Relaxed surfaces of MgPd6Sn (P4/mmm)

Miller indices refer to the conventional cell with roughly a = 5.7 Å, c = 4.0 Å. A slab's termination, or an adsorbate's site, needn't be the most stable one. Unless it was free, the lattice is the bulk crystal's, which may come from another functional.

A (201) slab (4 Mg, 24 Pd and 4 Sn atoms), relaxed in RPBE:
32
Lattice="5.7021 0 0 0 9.9347 0 0 0 21.3266" pbc="T T F"
Pd 1.429 0.832 7.202
Pd 4.273 0.832 7.202
Mg 0 3.343 7.227
Pd 2.851 3.334 7.242
Pd 1.427 5.81 7.212
Pd 4.276 5.81 7.212
Sn 2.851 8.247 7.224
Pd 0 8.295 7.188
Pd 0 1.701 9.48
Sn 2.851 1.701 9.484
Pd 1.409 4.187 9.522
Pd 4.293 4.187 9.522
Mg 0 6.658 9.482
Pd 2.851 6.666 9.54
Pd 1.419 9.133 9.504
Pd 4.283 9.133 9.504
Mg 0 0.062 11.844
Pd 2.851 0.054 11.787
Pd 1.409 2.533 11.805
Pd 4.293 2.533 11.805
Pd 0 5.019 11.846
Sn 2.851 5.02 11.843
Pd 1.419 7.522 11.822
Pd 4.283 7.522 11.822
Pd 1.427 0.911 14.114
Pd 4.276 0.911 14.114
Mg 0 3.377 14.099
Pd 2.851 3.387 14.085
Pd 1.429 5.888 14.125
Pd 4.273 5.888 14.125
Pd 0 8.36 14.139
Sn 2.851 8.408 14.102

A (201) slab with C added as an adsorbate (1 C, 4 Mg, 24 Pd and 4 Sn atoms), relaxed in RPBE with the first 16 atoms held:
33
Lattice="5.7021 0 0 0 9.9347 0 0 0 21.3266" pbc="T T F"
Pd 0 8.295 5.938
Pd 1.429 0.832 5.952
Pd 4.273 0.832 5.952
Mg 0 3.343 5.977
Pd 2.851 3.334 5.992
Pd 1.427 5.81 5.962
Pd 4.276 5.81 5.962
Sn 2.851 8.247 5.974
Pd 0 1.701 8.23
Sn 2.851 1.701 8.234
Mg 0 6.658 8.232
Pd 1.409 4.187 8.272
Pd 4.293 4.187 8.272
Pd 2.851 6.666 8.29
Pd 1.419 9.133 8.254
Pd 4.283 9.133 8.254
Pd 2.851 0.059 10.527
Sn 2.851 5.016 10.481
Mg 0 0.045 10.574
Pd 1.416 2.547 10.584
Pd 4.286 2.547 10.584
Pd 1.425 7.48 10.621
Pd 4.277 7.48 10.621
Pd 0 5.014 10.67
Sn 2.851 8.485 12.839
Pd 1.407 0.881 12.865
Pd 4.295 0.881 12.865
Mg 0 3.295 12.851
Pd 2.851 3.287 12.948
Pd 0 8.333 12.897
Pd 1.423 5.858 13.025
Pd 4.279 5.858 13.025
C 2.851 4.919 13.862

A (201) slab with C added as an adsorbate (1 C, 4 Mg, 24 Pd and 4 Sn atoms), relaxed in RPBE with the first 16 atoms held:
33
Lattice="5.7021 0 0 0 9.9347 0 0 0 21.3266" pbc="T T F"
Pd 0 8.295 5.938
Pd 1.429 0.832 5.952
Pd 4.273 0.832 5.952
Mg 0 3.343 5.977
Pd 2.851 3.334 5.992
Pd 1.427 5.81 5.962
Pd 4.276 5.81 5.962
Sn 2.851 8.247 5.974
Pd 0 1.701 8.23
Sn 2.851 1.701 8.234
Mg 0 6.658 8.232
Pd 1.409 4.187 8.272
Pd 4.293 4.187 8.272
Pd 2.851 6.666 8.29
Pd 1.419 9.133 8.254
Pd 4.283 9.133 8.254
Mg 0 0.056 10.527
Pd 2.851 0.029 10.591
Pd 1.41 2.507 10.572
Pd 4.292 2.507 10.572
Pd 0 5.005 10.6
Sn 2.851 5 10.574
Pd 1.396 7.516 10.565
Pd 4.306 7.516 10.565
Sn 2.851 8.224 12.787
Pd 1.449 0.943 12.927
Pd 4.253 0.943 12.927
Mg 0 3.418 12.853
Pd 2.851 3.397 12.868
Pd 1.415 5.853 12.884
Pd 4.287 5.853 12.884
Pd 0 8.345 13.005
C 0.001 0.144 13.82
